Relaxed surfaces of Ag3NbSe4 (P-43m)

Miller indices refer to the conventional cell with roughly a = 6.1 Å. A slab's termination, or an adsorbate's site, needn't be the most stable one. Unless it was free, the lattice is the bulk crystal's, which may come from another functional.

A (110) slab (9 Ag, 3 Nb and 12 Se atoms), relaxed in r2SCAN+rVV10:
24
Lattice="6.1269 0 0 0 8.6648 0 0 0 27.7771" pbc="T T F"
Se 1.376 4.353 7.518
Ag 0.277 2.088 7.799
Se 4.789 6.342 9.383
Ag 3.056 4.403 9.52
Se 4.637 2.27 9.621
Nb 6.118 4.329 9.563
Se 1.43 4.376 11.585
Ag 6.019 6.508 11.67
Ag 0.016 2.195 11.758
Se 1.39 8.648 11.864
Se 4.659 2.023 13.889
Se 4.649 6.625 13.889
Ag 3.026 8.655 13.889
Nb 6.085 8.65 13.889
Se 1.39 8.648 15.913
Ag 0.016 2.195 16.019
Ag 6.019 6.508 16.107
Se 1.43 4.376 16.192
Se 4.637 2.27 18.156
Nb 6.118 4.329 18.215
Ag 3.056 4.403 18.257
Se 4.789 6.342 18.394
Ag 0.277 2.088 19.979
Se 1.376 4.353 20.259

A (110) slab (15 Ag, 5 Nb and 20 Se atoms), relaxed in r2SCAN+rVV10 with the first 12 atoms held:
40
Lattice="6.1269 0 0 0 8.6648 0 0 0 36.4419" pbc="T T F"
Se 1.435 0 15.918
Ag 0 2.166 16.055
Ag 0 6.499 16.055
Se 1.435 4.332 16.192
Se 4.692 2.303 18.221
Nb 0 4.332 18.221
Ag 3.063 4.332 18.221
Se 4.692 6.362 18.221
Se 1.435 4.332 20.25
Ag 0 2.166 20.387
Ag 0 6.499 20.387
Se 1.435 0 20.524
Se 1.426 4.316 7.522
Ag 0.365 2.044 7.889
Se 4.841 6.359 9.341
Ag 3.11 4.417 9.517
Nb 0.044 4.349 9.567
Se 4.695 2.293 9.676
Se 1.488 4.448 11.586
Ag 6.053 6.572 11.629
Ag 0.094 2.27 11.813
Se 1.436 0.034 11.865
Nb 0.002 0.009 13.888
Se 4.689 2.037 13.902
Se 4.706 6.64 13.865
Ag 3.068 8.659 13.892
Se 4.689 2.037 22.54
Ag 3.068 8.659 22.55
Nb 0.002 0.009 22.554
Se 4.706 6.64 22.576
Se 1.436 0.034 24.577
Ag 0.094 2.27 24.629
Ag 6.053 6.572 24.813
Se 1.488 4.448 24.856
Se 4.695 2.293 26.766
Nb 0.044 4.349 26.875
Ag 3.11 4.417 26.925
Se 4.841 6.359 27.101
Ag 0.365 2.044 28.553
Se 1.426 4.316 28.92
